Relaxed structures from a DFT study of the reaction Si-O + H2O → Si-OH + H-O of one molecule with one Si-O bond in borophosphosilicate glass with three B and two P to 14 Si (modelled as Si28B6P4O75)

They can include metastable forms, forms that only their symmetry keeps from distorting, and reference structures, such as a clean host or a free molecule. Many lattices were held, and may come from another functional. Learned potentials proposed many of the starting structures, and made any amorphous part.

A cell of the film with the gas or its products, at a minimum along the reaction's path (6 B, 2 H, 76 O, 4 P and 28 Si atoms), relaxed in r2SCAN+rVV10:
116
Lattice="11.6022 -0.2262 0.2442 -0.2275 11.764 -0.137 0.246 -0.1383 11.7051" pbc="T T T"
Si 5.712 8.625 0.06
O 4.661 9.82 0.232
O 10.782 0.423 0.322
O 8.491 1.654 0.252
O 9.976 3.777 0.527
O 5.099 7.195 0.569
O 8.269 10.891 0.717
Si 10.225 5.344 0.867
O 7.06 8.871 0.92
Si 9.315 0.507 1.015
O 5.227 0.439 1.099
O 0.118 5.905 1.056
P 1.772 8.628 1.321
Si 4.143 10.826 1.43
O 2.917 2.721 1.484
O 4.24 4.865 1.546
B 7.871 9.82 1.462
O 2.137 7.174 1.581
H 3.025 1.289 1.731
O 6.788 5.566 1.78
Si 5.258 6.13 1.782
O 2.813 9.611 1.782
O 3.011 0.231 1.861
O 9.164 5.816 1.984
B 1.097 6.12 2.08
O 0.439 8.945 2.06
P 3.096 4.014 2.191
H 1.978 11.675 2.154
O 1.854 4.879 2.324
B 7.899 6.183 2.305
O 9.497 0.905 2.589
O 8.336 9.691 2.74
O 4.98 10.486 2.787
O 4.911 6.79 3.202
O 7.723 7.19 3.206
O 0.537 6.661 3.311
Si 0.048 8.182 3.508
O 3.566 3.765 3.66
Si 8.53 8.475 3.787
O 10.083 8.116 3.945
O 7.46 0.957 3.988
P 9.027 0.827 4.077
Si 4.57 10.292 4.327
O 2.976 10.539 4.409
O 0.82 9.022 4.63
O 9.441 2.229 4.673
O 9.318 11.471 4.713
O 5.334 2.277 4.838
Si 4.917 7.204 4.755
O 4.915 8.816 4.873
Si 3.87 2.915 5.014
O 0.297 1.956 5.14
Si 6.342 1.063 5.187
O 7.873 8.722 5.246
O 5.348 11.415 5.201
O 2.861 1.687 5.288
O 3.57 6.566 5.375
Si 1.786 10.045 5.388
O 1.37 4.981 5.583
O 6.218 6.682 5.594
B 0.052 5.252 5.782
Si 10.544 2.459 5.861
O 1.065 11.411 5.868
Si 1.468 1.249 5.998
O 10.7 4.067 5.951
O 3.728 4.037 6.181
Si 2.82 5.402 6.189
Si 7.437 7.538 6.264
O 11.273 6.314 6.378
O 8.766 6.576 6.526
O 7.097 1.452 6.551
O 2.481 9.232 6.588
P 10.129 7.042 7.177
O 10.338 8.479 7.233
O 10.103 1.89 7.296
O 1.362 1.825 7.502
O 2.578 5.935 7.685
O 6.96 8.08 7.697
Si 6.935 1.331 8.149
Si 3.069 9.393 8.065
O 4.494 8.686 8.232
O 3.151 10.973 8.404
O 5.738 0.305 8.477
O 10.128 6.318 8.58
O 8.295 0.75 8.784
Si 9.796 1.344 8.777
O 3.598 1.82 8.817
O 6.615 2.782 8.803
Si 5.779 7.874 8.773
Si 2.04 2.257 8.904
O 5.439 6.302 8.963
O 1.914 3.833 9.1
O 2.001 8.712 9.052
Si 4.28 0.389 9.151
Si 2.169 5.418 9.161
O 10.773 0.18 9.335
O 0.801 6.097 9.643
O 9.919 2.587 9.825
B 4.743 5.519 9.843
Si 10.956 6.569 9.971
O 1.297 1.521 10.141
O 3.414 5.763 10.126
O 6.3 8.412 10.194
Si 0.968 9.156 10.183
Si 6.411 3.263 10.349
O 11.181 8.146 10.261
O 0.732 10.723 10.257
O 5.338 4.448 10.421
Si 11.789 0.139 10.599
O 4.383 0.245 10.752
O 7.838 3.75 10.945
O 5.893 2.032 11.24
Si 9.183 2.904 11.243
O 10.099 5.973 11.18
O 1.737 8.691 11.544
B 5.27 0.883 11.606

A cell of the film with the gas or its products, at a minimum along the reaction's path (6 B, 2 H, 76 O, 4 P and 28 Si atoms), relaxed in r2SCAN+rVV10:
116
Lattice="11.6022 -0.2262 0.2442 -0.2275 11.764 -0.137 0.246 -0.1383 11.7051" pbc="T T T"
Si 5.62 8.67 0.091
O 8.478 1.614 0.208
O 10.765 0.368 0.294
O 4.563 9.848 0.291
O 9.923 3.729 0.582
O 5.033 7.219 0.591
O 8.241 10.868 0.716
Si 10.201 5.294 0.892
Si 9.302 0.476 0.989
O 6.973 8.89 0.951
O 5.311 0.468 1.101
O 0.095 5.773 1.119
O 2.756 2.92 1.176
H 2.873 1.962 1.435
P 1.776 8.612 1.38
O 2.047 7.114 1.544
B 7.81 9.825 1.48
Si 4.133 10.922 1.465
O 4.23 4.875 1.568
O 3.014 0.167 1.727
O 6.773 5.6 1.761
Si 5.249 6.165 1.796
O 9.146 5.84 1.98
O 0.387 8.919 2.035
O 2.838 9.46 1.982
H 2.01 11.509 1.979
B 1.046 6.131 2.115
P 3.067 4.058 2.164
B 7.885 6.205 2.307
O 1.871 4.911 2.466
O 9.507 0.893 2.556
O 8.273 9.701 2.76
O 4.975 10.568 2.821
O 4.908 6.757 3.241
O 7.705 7.193 3.228
O 0.481 6.684 3.329
O 3.531 3.408 3.469
Si 0.012 8.218 3.508
Si 8.496 8.493 3.808
O 7.502 0.929 3.986
O 10.05 8.152 3.967
P 9.07 0.811 4.052
Si 4.57 10.327 4.351
O 2.989 10.589 4.51
O 9.486 2.217 4.642
O 0.808 9.069 4.604
O 9.385 11.461 4.682
O 5.365 2.244 4.815
Si 4.909 7.23 4.781
O 4.916 8.837 4.858
Si 3.882 2.828 4.964
Si 6.389 1.046 5.184
O 0.34 1.986 5.165
O 5.399 11.406 5.242
O 7.85 8.737 5.272
O 2.894 1.635 5.379
O 3.539 6.619 5.383
Si 1.764 10.059 5.418
O 1.356 5.003 5.555
O 6.195 6.714 5.649
Si 10.564 2.472 5.848
B 0.038 5.272 5.769
O 10.692 4.084 5.926
O 1.03 11.411 5.928
Si 1.469 1.243 6.05
O 3.749 4.07 5.985
Si 2.815 5.405 6.141
Si 7.432 7.562 6.304
O 11.267 6.326 6.397
O 7.15 1.483 6.531
O 8.764 6.598 6.557
O 2.399 9.198 6.62
P 10.131 7.059 7.205
O 10.111 1.914 7.285
O 10.347 8.494 7.262
O 1.356 1.85 7.544
O 2.624 5.829 7.674
O 6.99 8.11 7.749
Si 6.954 1.349 8.125
Si 3.063 9.347 8.065
O 4.486 8.615 8.151
O 5.766 0.302 8.409
O 3.197 10.92 8.411
O 10.139 6.333 8.607
O 8.309 0.785 8.787
Si 9.817 1.363 8.768
O 3.611 1.764 8.824
O 6.599 2.793 8.78
Si 5.776 7.886 8.785
Si 2.066 2.223 8.948
O 5.504 6.302 8.993
Si 4.331 0.345 9.134
O 2.048 8.658 9.103
O 1.994 3.794 9.197
Si 2.211 5.382 9.169
O 10.79 0.189 9.306
O 0.826 6.047 9.613
O 9.954 2.594 9.832
B 4.773 5.534 9.853
Si 10.992 6.531 9.992
O 3.445 5.806 10.118
O 1.312 1.483 10.174
O 6.196 8.475 10.22
Si 1.019 9.132 10.229
O 0.726 10.689 10.196
Si 6.416 3.269 10.329
O 5.335 4.447 10.433
O 11.246 8.086 10.351
Si 11.79 0.104 10.58
O 4.502 0.202 10.723
O 7.851 3.747 10.915
O 5.906 2.054 11.235
Si 9.176 2.879 11.236
O 10.134 5.9 11.182
B 5.346 0.868 11.596
O 1.824 8.791 11.602

A cell of the film after the reaction (6 B, 2 H, 76 O, 4 P and 28 Si atoms), relaxed in r2SCAN+rVV10:
116
Lattice="11.6022 -0.2262 0.2442 -0.2275 11.764 -0.137 0.246 -0.1383 11.7051" pbc="T T T"
Si 5.726 8.672 0.122
O 8.411 1.626 0.202
O 10.684 0.39 0.316
O 4.828 9.994 0.356
O 10.004 3.67 0.527
O 4.973 7.327 0.653
O 8.179 10.886 0.809
Si 10.17 5.239 0.893
O 7.12 8.783 0.945
Si 9.232 0.506 1.023
O 5.612 0.81 1.065
O 0.028 5.746 1.166
P 1.64 8.389 1.322
O 3.009 2.656 1.432
Si 4.628 11.216 1.397
O 4.152 4.919 1.473
O 2.045 6.945 1.482
B 7.926 9.737 1.504
O 3.047 11.622 1.569
H 3.021 0.813 1.651
O 6.696 5.616 1.711
Si 5.165 6.165 1.777
O 9.063 5.686 1.968
O 0.278 8.685 2.005
O 2.7 9.238 2.016
H 2.556 10.248 1.96
P 3.108 3.943 2.138
B 1.054 5.934 2.124
O 1.802 4.708 2.348
B 7.828 6.133 2.29
O 9.437 0.976 2.573
O 8.488 9.548 2.731
O 5.208 10.671 2.81
O 7.717 7.101 3.248
O 4.866 6.722 3.251
O 0.584 6.531 3.376
O 3.655 3.765 3.597
Si 0.061 8.04 3.557
Si 8.571 8.357 3.826
O 7.43 1.019 3.993
P 8.996 0.879 4.067
O 10.105 7.956 4.089
Si 4.665 10.352 4.306
O 3.067 10.545 4.337
O 0.937 8.948 4.556
O 9.427 2.267 4.68
O 9.274 11.504 4.681
Si 4.896 7.227 4.773
O 4.983 8.846 4.782
O 5.33 2.312 4.898
Si 3.865 2.961 4.988
O 0.289 2.032 5.131
Si 6.35 1.113 5.224
O 2.851 1.738 5.257
O 7.885 8.678 5.258
Si 1.838 10.07 5.278
O 5.384 11.448 5.267
O 3.519 6.671 5.425
O 1.328 4.996 5.576
O 1.015 11.418 5.598
O 6.172 6.707 5.654
Si 1.454 1.238 5.905
Si 10.52 2.465 5.885
O 3.705 4.108 6.131
O 10.66 4.068 6.055
B 11.616 5.029 6.057
Si 2.772 5.454 6.175
Si 7.406 7.548 6.319
O 11.228 6.327 6.379
O 7.146 1.534 6.555
O 8.717 6.572 6.638
O 2.495 9.463 6.619
P 10.108 7.031 7.236
O 10.088 1.803 7.286
O 10.31 8.468 7.311
O 1.376 1.609 7.474
O 2.483 5.939 7.681
O 6.917 8.141 7.731
Si 6.914 1.457 8.144
Si 3.058 9.634 8.107
O 4.566 9.106 8.243
O 5.63 0.528 8.417
O 10.181 6.27 8.621
O 3.053 11.186 8.578
O 8.219 0.785 8.813
Si 9.763 1.267 8.767
O 6.665 2.933 8.777
O 4.989 6.621 8.832
Si 5.686 8.073 8.771
Si 1.895 2.228 8.867
O 1.563 3.793 8.885
O 3.499 2.01 8.961
Si 2.085 5.298 9.105
O 2.058 8.809 9.069
Si 4.249 0.601 9.238
O 10.687 0.061 9.332
B 4.706 5.621 9.716
O 9.969 2.501 9.812
O 0.862 6.109 9.753
O 3.411 5.306 10.033
Si 10.988 6.531 10.024
O 1.169 1.501 10.115
O 6.235 8.433 10.242
Si 0.985 9.148 10.205
Si 6.523 3.542 10.284
O 5.735 4.928 10.267
O 11.212 8.113 10.286
O 0.688 10.699 10.329
Si 11.704 0.087 10.605
O 4.578 0.473 10.816
O 7.987 3.829 10.89
O 5.792 2.478 11.234
Si 9.219 2.846 11.21
O 10.121 5.926 11.22
B 5.408 1.245 11.607
O 1.763 8.662 11.571

A cell of the film after the reaction (6 B, 2 H, 76 O, 4 P and 28 Si atoms), relaxed in r2SCAN+rVV10:
116
Lattice="11.6022 -0.2262 0.2442 -0.2275 11.764 -0.137 0.246 -0.1383 11.7051" pbc="T T T"
Si 5.81 8.508 0.162
O 8.545 1.443 0.252
O 10.086 3.517 0.266
O 1.97 8.591 0.266
O 4.953 9.854 0.394
O 10.838 0.168 0.638
O 2.482 3.499 0.637
O 5.077 7.181 0.745
Si 10.281 5.025 0.8
O 8.185 10.762 0.811
O 7.217 8.62 0.956
Si 9.314 0.325 1.12
O 4.969 0.693 1.233
O 0.162 5.406 1.175
B 7.875 9.664 1.544
O 2.743 10.665 1.49
Si 4.382 10.918 1.454
O 4.411 4.767 1.696
P 2.18 9.211 1.686
P 2.977 4.156 1.832
O 6.887 5.554 1.783
O 9.236 5.454 1.939
Si 5.353 6.082 1.909
B 0.907 5.9 2.193
O 0.711 9.403 2.216
B 8.056 6.015 2.319
O 2.166 5.384 2.414
O 3.013 8.369 2.543
O 9.428 0.742 2.697
O 8.218 9.611 2.861
O 5.027 10.581 2.885
O 0.47 6.88 3.035
O 3.029 3.198 3.068
O 8.05 6.997 3.271
O 5.107 6.63 3.391
Si 0.196 8.415 3.449
Si 8.634 8.395 3.84
O 7.343 1.113 3.918
O 10.232 8.368 3.883
P 8.882 0.968 4.122
O 4.987 2.049 4.301
Si 4.639 10.283 4.427
O 9.346 2.433 4.469
Si 3.57 2.769 4.537
O 3.059 10.497 4.638
O 0.946 8.897 4.77
Si 5.032 7.197 4.884
O 5.09 8.815 4.904
Si 6.125 1.173 5.015
O 9.28 -0.005 5.144
O 2.599 1.697 5.229
O 1.4 5.232 5.317
O 8.017 8.617 5.313
O 5.436 11.436 5.256
O 11.648 1.789 5.503
O 3.727 4.076 5.477
O 10.744 4.347 5.48
Si 1.792 10.03 5.53
B 0.099 5.455 5.625
O 3.672 6.686 5.6
Si 10.396 2.786 5.679
O 6.324 6.662 5.739
O 0.933 11.383 5.796
Si 1.255 1.235 6.002
Si 2.869 5.35 6.004
O 6.62 1.957 6.339
Si 7.539 7.515 6.396
O 11.374 6.365 6.58
O 8.88 6.596 6.741
H 10.047 -0.225 6.888
O 2.34 9.299 6.86
O 9.713 2.631 7.134
O 10.407 8.609 7.206
P 10.238 7.167 7.312
O 1.262 1.752 7.522
O 2.625 5.291 7.585
O 10.348 0.143 7.749
O 7.024 8.104 7.8
Si 6.566 1.643 7.922
O 5.432 0.533 8.179
Si 9.533 1.457 8.246
O 4.63 8.963 8.231
Si 3.106 9.48 8.254
O 7.979 1.058 8.406
O 3.021 11.051 8.608
O 6.213 2.945 8.816
O 5.15 6.45 8.85
O 10.277 6.615 8.777
Si 5.761 7.948 8.794
H 10.42 10.874 8.92
Si 1.728 2.093 9.028
O 3.334 1.876 9.091
Si 2.158 5.075 9.114
Si 4.181 0.511 9.186
O 1.444 3.647 9.301
O 2.333 8.671 9.411
O 1.019 6.13 9.523
O 10.01 2.028 9.69
B 4.798 5.51 9.785
O 10.5 10.719 9.884
O 3.485 5.229 10.02
O 0.967 1.17 10.089
Si 11.219 6.598 10.111
O 6.27 8.288 10.28
Si 6.419 3.379 10.376
O 5.766 4.842 10.491
Si 0.227 -0.121 10.704
O 4.678 0.309 10.703
O 8.005 3.464 10.689
O 11.578 8.048 10.722
Si 1.392 9.019 10.663
O 1.173 10.577 10.926
Si 9.288 2.555 11.056
O 10.346 5.84 11.216
O 5.77 2.319 11.418
B 5.219 1.103 11.675

A cell of the film with the gas or its products, at a minimum along the reaction's path (6 B, 2 H, 76 O, 4 P and 28 Si atoms), relaxed in r2SCAN+rVV10:
116
Lattice="11.6022 -0.2262 0.2442 -0.2275 11.764 -0.137 0.246 -0.1383 11.7051" pbc="T T T"
O 1.038 9.877 -0.053
B 4.728 1.127 0.123
Si 5.812 8.589 0.098
O 4.875 9.836 0.489
O 5.184 7.168 0.571
O 9.892 3.623 0.711
O 8.292 10.806 0.711
O 2.525 3.542 0.754
Si 10.257 5.173 0.939
O 7.227 8.714 0.871
Si 9.495 0.354 1.01
O 2.33 7.977 1.109
O 0.167 5.577 1.237
P 1.726 9.303 1.216
O 4.712 0.605 1.394
B 7.899 9.76 1.458
Si 4.251 10.808 1.591
O 2.643 10.474 1.678
O 4.421 4.902 1.767
O 6.902 5.629 1.849
H 11.097 10.626 1.772
P 3.024 4.224 1.933
Si 5.381 6.203 1.86
O 9.278 5.869 2.007
O 10.488 11.327 2.048
O 0.524 9.375 2.224
B 0.94 5.993 2.272
O 9.056 1.229 2.445
B 8.018 6.208 2.38
O 2.148 5.383 2.545
O 8.155 9.71 2.806
O 4.951 10.504 3.003
H 10.221 11.265 3.038
O 3.223 3.28 3.163
O 0.519 6.918 3.197
O 5.064 6.999 3.226
O 7.865 7.151 3.349
Si 0.083 8.431 3.509
Si 8.527 8.536 3.845
O 10.116 8.364 3.891
P 8.936 1.002 3.96
O 7.417 0.883 4.241
O 9.743 -0.132 4.467
O 5.195 2.187 4.514
O 9.324 2.354 4.65
Si 3.71 2.799 4.631
Si 4.546 10.319 4.553
O 2.952 10.445 4.652
Si 4.999 7.277 4.812
O 0.772 9.043 4.8
O 2.747 1.614 5.139
O 5.004 8.872 5.073
O 0.18 2.013 5.173
Si 6.177 1.153 5.262
O 3.619 6.643 5.349
O 7.927 8.769 5.328
O 1.378 5.153 5.418
O 5.256 11.486 5.415
O 10.725 4.288 5.519
B 0.069 5.415 5.636
Si 1.707 10.06 5.609
Si 10.499 2.704 5.737
O 3.701 4.041 5.668
O 6.277 6.705 5.654
Si 1.397 1.305 5.973
Si 2.866 5.39 6.014
O 0.992 11.467 5.984
Si 7.483 7.573 6.332
O 11.311 6.384 6.47
O 6.667 1.796 6.649
O 8.811 6.613 6.594
O 2.25 9.212 6.864
O 10.037 2.493 7.254
P 10.154 7.075 7.282
O 1.468 2.035 7.411
O 10.35 8.511 7.384
O 2.744 5.651 7.587
O 6.998 8.117 7.761
Si 6.816 1.486 8.23
O 4.448 8.451 8.171
Si 3.074 9.272 8.239
O 8.315 1.038 8.546
O 3.324 10.829 8.542
O 5.866 0.259 8.672
O 3.689 1.689 8.74
Si 9.754 1.742 8.653
O 10.143 6.307 8.656
Si 5.804 7.843 8.806
Si 2.159 2.207 8.865
O 10.789 0.56 8.956
O 6.442 2.803 9.087
Si 2.311 5.326 9.111
O 5.651 6.258 9.097
Si 4.365 0.311 9.249
O 2.133 3.744 9.271
O 0.901 6.003 9.448
O 2.158 8.654 9.418
O 0.38 10.625 9.429
O 9.821 2.834 9.85
O 1.394 1.334 9.98
B 4.829 5.565 9.95
O 3.495 5.878 10.049
Si 11.082 6.44 9.997
Si 0.862 9.286 10.132
Si 11.713 0.121 10.203
O 6.194 8.533 10.207
O 11.286 7.977 10.44
Si 6.294 3.271 10.638
O 5.321 4.537 10.677
O 4.345 0.247 10.863
O 7.749 3.628 11.234
O 10.31 5.734 11.201
Si 9.137 2.799 11.337
O 11.011 0.126 11.641
O 5.65 2.125 11.57
O 8.859 1.292 11.788

A cell of the film with the gas or its products, at a minimum along the reaction's path (6 B, 2 H, 76 O, 4 P and 28 Si atoms), relaxed in r2SCAN+rVV10:
116
Lattice="11.6022 -0.2262 0.2442 -0.2275 11.764 -0.137 0.246 -0.1383 11.7051" pbc="T T T"
O 1.093 9.829 -0.085
Si 5.775 8.501 0.119
O 4.754 9.703 0.432
O 5.186 7.06 0.581
O 9.735 3.66 0.679
O 8.122 10.817 0.708
Si 9.232 0.408 0.901
O 2.48 3.395 0.875
Si 10.181 5.187 0.953
O 7.143 8.696 0.962
O 0.109 5.516 1.223
O 2.304 7.966 1.193
P 1.669 9.284 1.238
O 4.735 0.509 1.324
H 1.475 1.92 1.521
B 7.835 9.748 1.496
Si 4.215 10.72 1.542
O 2.594 10.47 1.703
O 4.384 4.819 1.759
O 6.881 5.565 1.942
Si 5.351 6.119 1.893
P 2.987 4.166 2.004
H 1.609 0.49 2.075
O 1.019 1.254 2.071
O 9.248 5.883 2.059
O 0.432 9.365 2.185
B 0.89 5.964 2.25
B 7.983 6.212 2.435
O 9.415 0.864 2.462
O 2.107 5.358 2.518
O 8.237 9.723 2.797
O 4.969 10.39 2.918
O 0.467 6.895 3.158
O 4.991 6.917 3.243
O 3.183 3.304 3.285
O 7.816 7.202 3.347
Si 0.064 8.421 3.484
Si 8.537 8.557 3.879
P 9.04 0.845 3.979
O 7.47 1.006 3.989
O 10.108 8.307 3.992
O 5.216 2.202 4.495
O 9.49 2.259 4.512
Si 4.606 10.292 4.49
O 3.022 10.489 4.637
O 9.338 11.507 4.637
Si 3.732 2.791 4.723
O 0.857 9.015 4.725
Si 4.973 7.241 4.822
O 5.007 8.841 5.049
Si 6.282 1.157 5.108
O 0.258 1.97 5.244
O 2.828 1.602 5.316
O 7.886 8.771 5.344
O 5.41 11.465 5.25
O 1.369 5.111 5.416
O 3.6 6.634 5.407
O 10.717 4.198 5.614
O 6.263 6.671 5.645
Si 1.772 10.027 5.558
Si 10.526 2.594 5.733
B 0.057 5.344 5.677
O 3.728 4.044 5.751
Si 2.84 5.373 6.049
O 1.042 11.4 6.005
Si 1.436 1.242 6.063
Si 7.458 7.552 6.326
O 6.81 1.752 6.514
O 11.298 6.316 6.509
O 8.801 6.607 6.567
O 2.33 9.135 6.779
O 9.963 2.317 7.217
P 10.139 7.053 7.273
O 10.374 8.485 7.36
O 1.406 1.897 7.543
O 2.649 5.635 7.616
O 6.964 8.053 7.769
Si 6.765 1.454 8.103
Si 3.036 9.26 8.209
O 4.446 8.502 8.269
O 5.724 0.266 8.429
O 3.194 10.841 8.483
O 8.208 0.972 8.598
Si 9.654 1.671 8.657
O 10.061 6.323 8.671
Si 5.786 7.805 8.836
O 3.589 1.695 8.933
Si 2.049 2.185 8.998
O 6.351 2.767 8.96
O 10.662 0.517 9.105
Si 2.2 5.324 9.136
O 5.552 6.223 9.102
Si 4.307 0.275 9.19
O 2.006 3.744 9.315
O 2.052 8.638 9.328
O 0.796 6.004 9.477
O 0.324 10.655 9.521
O 9.698 2.819 9.817
B 4.699 5.532 9.924
Si 10.988 6.465 10.015
O 1.242 1.383 10.15
O 3.383 5.903 10.062
Si 0.818 9.277 10.134
O 6.266 8.428 10.241
Si 11.609 0.111 10.34
Si 6.169 3.224 10.512
O 11.215 7.998 10.458
O 5.117 4.421 10.57
O 4.466 0.071 10.785
O 7.599 3.693 11.112
O 10.214 5.774 11.23
Si 8.985 2.884 11.281
O 5.621 2.045 11.471
B 5.019 0.871 11.748
O 10.854 0.059 11.779
O 8.63 1.397 11.822

A cell of the film with the gas or its products, at a minimum along the reaction's path (6 B, 2 H, 76 O, 4 P and 28 Si atoms), relaxed in r2SCAN+rVV10:
116
Lattice="11.6022 -0.2262 0.2442 -0.2275 11.764 -0.137 0.246 -0.1383 11.7051" pbc="T T T"
Si 5.717 8.651 0.099
H 10.956 -0.172 0.299
B 4.807 1.272 0.257
O 8.591 1.494 0.277
O 4.799 9.921 0.46
O 5.096 7.237 0.59
O 2.513 3.632 0.694
O 10.079 3.579 0.757
O 7.114 8.759 0.931
Si 10.336 5.163 0.967
O 2.313 8.117 1.094
O 7.533 11.069 1.096
P 1.667 9.429 1.181
O 0.213 5.677 1.286
Si 8.798 0.518 1.512
O 4.749 0.684 1.495
B 7.581 9.824 1.647
O 2.579 10.636 1.581
Si 4.202 10.884 1.595
O 4.436 4.937 1.725
O 10.303 -0.022 1.819
O 6.897 5.677 1.757
Si 5.375 6.246 1.842
P 3.047 4.26 1.887
O 9.272 5.792 1.989
B 1.014 6.071 2.309
B 8.022 6.181 2.342
O 0.529 9.498 2.252
O 2.193 5.396 2.574
H 10.454 -0.191 2.78
O 8.388 1.375 2.864
O 8.082 9.679 2.901
O 4.888 10.509 3.01
O 3.308 3.252 3.052
O 0.655 7.02 3.228
O 5.092 6.968 3.253
O 7.876 7.091 3.344
Si 0.106 8.511 3.505
O 10.125 8.304 3.799
Si 8.545 8.466 3.857
P 8.78 0.962 4.317
O 9.81 -0.075 4.423
O 5.224 2.084 4.492
Si 3.745 2.753 4.525
O 2.833 10.285 4.524
Si 4.435 10.264 4.543
Si 5.016 7.253 4.839
O 7.424 0.563 4.93
O 0.635 9.078 4.903
O 2.714 1.593 4.951
O 9.168 2.317 4.994
O 5 8.854 5.061
O 0.136 2.018 5.165
O 10.755 4.31 5.376
O 1.409 5.124 5.401
O 3.646 6.606 5.386
O 8.005 8.683 5.363
Si 5.983 1.065 5.49
O 4.947 11.443 5.532
O 3.734 3.989 5.568
B 0.101 5.411 5.573
Si 1.673 10.061 5.629
O 6.292 6.693 5.693
Si 10.521 2.77 5.798
Si 1.419 1.336 5.883
Si 2.904 5.317 5.997
O 1.04 11.509 5.988
O 11.336 6.353 6.448
Si 7.53 7.511 6.372
O 8.825 6.503 6.636
O 6.254 1.825 6.87
O 2.342 9.338 6.906
O 1.618 2.139 7.269
P 10.175 6.978 7.306
O 10.251 2.742 7.381
O 10.319 8.416 7.456
O 2.798 5.489 7.583
O 7.078 8.086 7.802
O 4.505 8.337 8.084
O 8.382 1.167 8.309
Si 6.818 1.51 8.349
Si 3.172 9.212 8.279
O 10.862 0.459 8.586
O 3.777 1.505 8.599
Si 9.865 1.727 8.579
O 10.234 6.159 8.648
Si 2.28 2.11 8.744
Si 5.851 7.813 8.809
O 3.548 10.666 8.841
O 6.038 0.226 8.949
Si 2.41 5.183 9.124
O 5.749 6.232 9.134
O 0.564 10.422 9.087
O 6.531 2.801 9.26
O 2.312 3.594 9.32
Si 4.479 0.27 9.379
O 2.261 8.5 9.417
O 0.982 5.829 9.472
O 1.434 1.15 9.722
Si 11.792 -0.1 9.789
O 9.974 2.58 9.949
B 4.939 5.54 9.998
O 3.591 5.774 10.04
Si 11.178 6.319 9.984
Si 0.941 9.189 10.044
O 6.141 8.561 10.21
O 11.378 7.868 10.375
Si 6.455 3.331 10.787
O 5.49 4.601 10.804
O 4.352 0.51 10.967
O 10.878 -0.212 11.087
O 10.381 5.66 11.202
O 7.959 3.686 11.26
Si 9.295 2.78 11.403
O 1.227 9.774 11.562
O 5.84 2.22 11.786

A cell of the film after the reaction (6 B, 2 H, 76 O, 4 P and 28 Si atoms), relaxed in r2SCAN+rVV10:
116
Lattice="11.6022 -0.2262 0.2442 -0.2275 11.764 -0.137 0.246 -0.1383 11.7051" pbc="T T T"
Si 5.629 8.677 0.071
O 8.864 1.472 0.184
O 0.705 9.177 0.22
O 4.645 9.882 0.448
O 5.041 7.24 0.525
O 2.117 3.574 0.746
O 10.048 3.758 0.756
O 7.018 8.855 0.892
Si 10.272 5.347 0.955
H 11.165 -0.071 1.114
O 7.522 11.16 1.145
O 10.102 11.219 1.131
O 4.505 0.645 1.282
Si 9.028 0.394 1.368
O 4.086 5.026 1.454
O 0.069 5.857 1.454
P 1.598 9.212 1.483
O 2.354 10.59 1.453
Si 3.978 10.866 1.514
B 7.527 9.883 1.641
O 2.454 8.037 1.659
O 6.673 5.604 1.751
O 9.047 5.948 1.788
Si 5.159 6.209 1.766
P 2.824 4.214 1.854
B 7.799 6.212 2.248
B 0.878 6.049 2.525
O 0.539 9.424 2.593
O 1.981 5.22 2.733
O 9.062 1.247 2.779
O 3.388 3.188 2.879
O 8.041 9.669 2.881
O 4.593 10.574 2.969
O 4.855 6.83 3.214
O 7.66 7.115 3.257
O 0.586 6.938 3.523
Si -0.031 8.427 3.758
Si 8.418 8.427 3.836
O 9.991 8.146 3.874
P 8.954 0.809 4.281
O 7.413 0.633 4.436
Si 3.752 2.716 4.389
O 5.255 2.14 4.47
Si 4.346 10.268 4.535
O 9.544 11.448 4.571
O 2.762 1.486 4.75
Si 4.857 7.215 4.778
O 2.764 10.205 4.772
O 4.944 8.825 4.932
O 0.244 2.057 5.059
O 9.244 2.154 5.055
O 0.438 9.076 5.137
Si 6.113 1.053 5.31
O 7.848 8.617 5.333
O 3.599 3.992 5.36
O 10.672 4.277 5.355
O 3.482 6.632 5.401
O 5.042 11.45 5.402
O 1.264 5.151 5.624
O 6.121 6.631 5.633
Si 1.506 1.333 5.761
Si 10.589 2.717 5.784
Si 1.526 10.047 5.795
B 11.548 5.2 5.853
Si 2.827 5.277 5.979
O 0.991 11.563 6.032
Si 7.326 7.472 6.346
O 11.078 6.391 6.366
O 6.606 1.72 6.687
O 8.58 6.438 6.708
O 1.884 2.197 7.077
O 2.006 9.319 7.159
P 9.95 6.963 7.3
O 10.536 2.699 7.397
O 10.009 8.405 7.45
O 2.967 5.271 7.576
O 6.794 8.114 7.719
Si 7.095 1.504 8.212
O 4.218 8.22 8.225
O 3.831 10.803 8.224
O 8.66 1.173 8.281
Si 3.105 9.379 8.335
O 4.16 1.686 8.41
Si 2.589 2.084 8.517
O 10.156 6.123 8.62
Si 10.036 1.889 8.702
O 6.303 0.244 8.838
Si 5.668 7.802 8.82
Si 4.712 0.297 9.089
O 6.786 2.807 9.123
Si 2.416 5.05 9.076
O 11.058 0.75 9.175
O 5.68 6.225 9.179
O 1.998 0.825 9.328
O 2.307 3.45 9.314
O 0.974 5.727 9.286
Si 11.239 6.346 9.837
O 2.366 9.235 9.761
O 9.889 2.936 9.923
O 11.572 7.912 9.929
Si 0.569 0.54 10.007
B 4.88 5.458 9.976
O 3.523 5.684 10.06
O 0.181 10.725 10.094
O 6.037 8.6 10.176
Si 0.859 9.299 10.325
O 4.419 0.281 10.681
Si 6.472 3.222 10.662
O 5.424 4.427 10.661
O 10.544 5.883 11.198
O 0.507 1.332 11.426
Si 9.3 2.869 11.434
O 7.859 3.605 11.394
O 5.803 2.034 11.53
B 4.994 0.968 11.717
H 1.137 2.043 11.673
